Relaxed structures: In0.375Ga0.625As0.375Sb0.625/In0.5Al0.5As0.5625Sb0.4375 on GaSb(001)

Each layer is strained to the substrate's lattice, and an alloy is one quasirandom cell.

A superlattice of the two layers (Al10As23Ga15In23Sb25), relaxed in r2SCAN:
96
Lattice="8.6394 0 0 0 8.6394 0 0 0 36.339" pbc="T T T"
Ga 4.266 0.115 0.769
Ga 4.302 4.206 0.778
Ga 0.021 4.294 0.838
In 0.065 8.628 0.937
As 6.446 4.24 2.134
As 2.197 4.214 2.157
As 2.326 0.1 2.29
Sb 6.325 0.073 2.384
Ga 2.229 2.201 3.623
Ga 6.431 2.342 3.714
In 2.303 6.434 3.651
In 6.317 6.293 3.796
Sb 0.036 2.228 5.096
Sb 0.031 6.455 5.237
Sb 4.296 2.3 5.29
As 4.259 6.324 5.415
In 8.634 0.062 6.824
In 4.319 8.553 6.814
In 0.115 4.3 6.947
Ga 4.206 4.391 6.929
Sb 6.389 4.339 8.447
As 2.258 4.351 8.457
Sb 2.149 8.622 8.559
Sb 6.488 8.602 8.57
Ga 2.203 2.312 9.854
Ga 6.437 2.192 9.963
Ga 2.111 6.332 9.971
Ga 6.567 6.419 10.079
Sb 0.035 2.296 11.35
As 0.05 6.31 11.41
Sb 4.279 2.202 11.458
Sb 4.297 6.444 11.505
In 0.132 8.551 12.811
Ga 4.188 0.026 12.921
Ga 4.32 4.3 13.043
Ga 0.009 4.372 12.986
Sb 6.41 0.067 14.307
As 2.237 0.061 14.398
As 2.175 4.274 14.352
As 6.472 4.28 14.354
Ga 2.185 2.183 15.723
Ga 6.469 2.248 15.774
In 6.37 6.428 15.905
In 2.265 6.473 15.876
Sb 0.017 2.159 17.242
Sb 4.313 2.105 17.308
Sb -0.001 6.455 17.473
As 4.316 6.564 17.523
Al 4.319 8.585 18.93
In 4.35 4.367 18.958
In 0.009 0.056 19.074
In 8.578 4.23 19.087
As 6.328 0.031 20.383
As 2.317 8.598 20.441
As 6.422 4.286 20.57
Sb 2.188 4.368 20.693
In 6.334 2.093 22.044
In 6.426 6.54 21.953
Al 2.215 6.674 21.98
In 2.293 1.987 22.143
Sb 0.087 6.672 23.536
Sb 8.609 2.018 23.665
Sb 4.228 6.526 23.674
As 4.34 2.083 23.779
Al 4.28 4.209 25.028
In 0.05 4.381 25.112
Al 4.307 0.074 25.219
Al 0.008 8.619 25.32
As 6.443 8.573 26.523
As 2.191 0.037 26.628
Sb 6.356 4.398 26.634
Sb 2.294 4.285 26.759
Al 6.319 6.653 28.036
In 6.454 2.024 28.135
Al 2.304 6.635 28.052
Al 2.19 2.005 28.172
Sb 8.619 6.529 29.378
As 0.097 2.071 29.503
As 4.322 6.677 29.5
As 4.222 1.983 29.602
In 4.356 4.351 30.83
In 8.578 4.24 30.966
Al 4.295 8.62 31.069
In 0.03 0.031 31.154
As 6.417 4.287 32.45
As 6.349 0.014 32.464
Sb 2.2 4.41 32.561
As 2.293 8.561 32.578
In 6.33 2.155 34.015
In 6.433 6.466 33.955
Al 2.203 6.581 34.049
In 2.284 2.092 34.093
Sb 8.611 2.196 35.617
Sb 0.065 6.415 35.596
As 4.323 2.157 35.72
Sb 4.252 6.485 35.701
